Relaxed structures: F-43m ThNiSn(110) on Pnma Sb2S3(100)

3 cells of ThNiSn(110) on 2 of Sb2S3(100), with [1-1-2] along [010]; the film is strained by −1.0% and −4.2% in the plane and +2.2% along its normal. The learned potential PET-MAD placed the film on the substrate, for up to three pairs of terminations. DFT then relaxed up to 6 Å on each side of the interface, with the rest of the substrate held and the rest of the film rigid, and the same atoms of each slab alone.

The strained slab of F-43m ThNiSn(110) alone (30 Ni, 30 Sn and 30 Th atoms), relaxed in r2SCAN+rVV10:
90
Lattice="7.6777 0 0 0 11.2201 0 0 0 34.56" pbc="T T F"
Sn 1.561 1.188 6.63
Sn 6.68 4.928 6.63
Sn 4.121 8.668 6.631
Th 4.113 3.03 6.668
Th 1.553 6.771 6.667
Th 6.672 10.511 6.667
Ni 4.073 0.204 6.941
Ni 1.514 3.945 6.941
Ni 6.633 7.685 6.941
Ni 0.129 0.124 8.952
Sn 5.343 1.144 9.024
Th 0.24 2.995 9.013
Ni 5.248 3.864 8.952
Sn 2.783 4.884 9.024
Th 5.359 6.735 9.013
Ni 2.689 7.604 8.952
Sn 0.224 8.624 9.024
Th 2.8 10.475 9.013
Ni 4.023 0.179 11.374
Sn 1.47 1.117 11.374
Th 4.049 2.982 11.376
Ni 1.464 3.919 11.374
Sn 6.589 4.858 11.374
Th 1.49 6.722 11.376
Ni 6.582 7.659 11.374
Sn 4.029 8.598 11.374
Th 6.609 10.462 11.376
Ni 0.184 0.179 13.738
Sn 5.309 1.117 13.738
Th 0.21 2.982 13.74
Ni 5.303 3.919 13.738
Sn 2.75 4.858 13.738
Th 5.329 6.722 13.74
Ni 2.744 7.659 13.738
Sn 0.191 8.598 13.738
Th 2.77 10.462 13.74
Ni 4.023 0.179 16.102
Sn 1.47 1.117 16.102
Th 4.049 2.982 16.104
Ni 1.464 3.919 16.102
Sn 6.589 4.858 16.102
Th 1.49 6.722 16.104
Ni 6.582 7.659 16.102
Sn 4.029 8.598 16.102
Th 6.609 10.462 16.104
Ni 0.184 0.179 18.466
Sn 5.309 1.117 18.466
Th 0.21 2.982 18.468
Ni 5.303 3.919 18.466
Sn 2.75 4.858 18.466
Th 5.329 6.722 18.468
Ni 2.744 7.659 18.466
Sn 0.191 8.598 18.466
Th 2.77 10.462 18.468
Ni 4.023 0.179 20.83
Sn 1.47 1.117 20.83
Th 4.049 2.982 20.832
Ni 1.464 3.919 20.83
Sn 6.589 4.858 20.83
Th 1.49 6.722 20.832
Ni 6.582 7.659 20.83
Sn 4.029 8.598 20.83
Th 6.609 10.462 20.832
Ni 0.184 0.179 23.194
Sn 5.309 1.117 23.194
Th 0.21 2.982 23.196
Ni 5.303 3.919 23.194
Sn 2.75 4.858 23.194
Th 5.329 6.722 23.196
Ni 2.744 7.659 23.194
Sn 0.191 8.598 23.194
Th 2.77 10.462 23.196
Sn 1.501 1.134 25.541
Sn 6.62 4.874 25.541
Sn 4.06 8.614 25.541
Ni 4.013 0.173 25.562
Th 4.069 3.001 25.579
Ni 1.454 3.913 25.562
Th 1.51 6.741 25.579
Ni 6.572 7.653 25.562
Th 6.628 10.481 25.579
Ni 0.182 0.172 27.701
Ni 5.301 3.912 27.701
Ni 2.741 7.652 27.701
Th 0.276 3.015 27.866
Th 5.394 6.755 27.866
Th 2.835 10.495 27.866
Sn 5.365 1.199 27.988
Sn 2.805 4.939 27.988
Sn 0.246 8.679 27.988
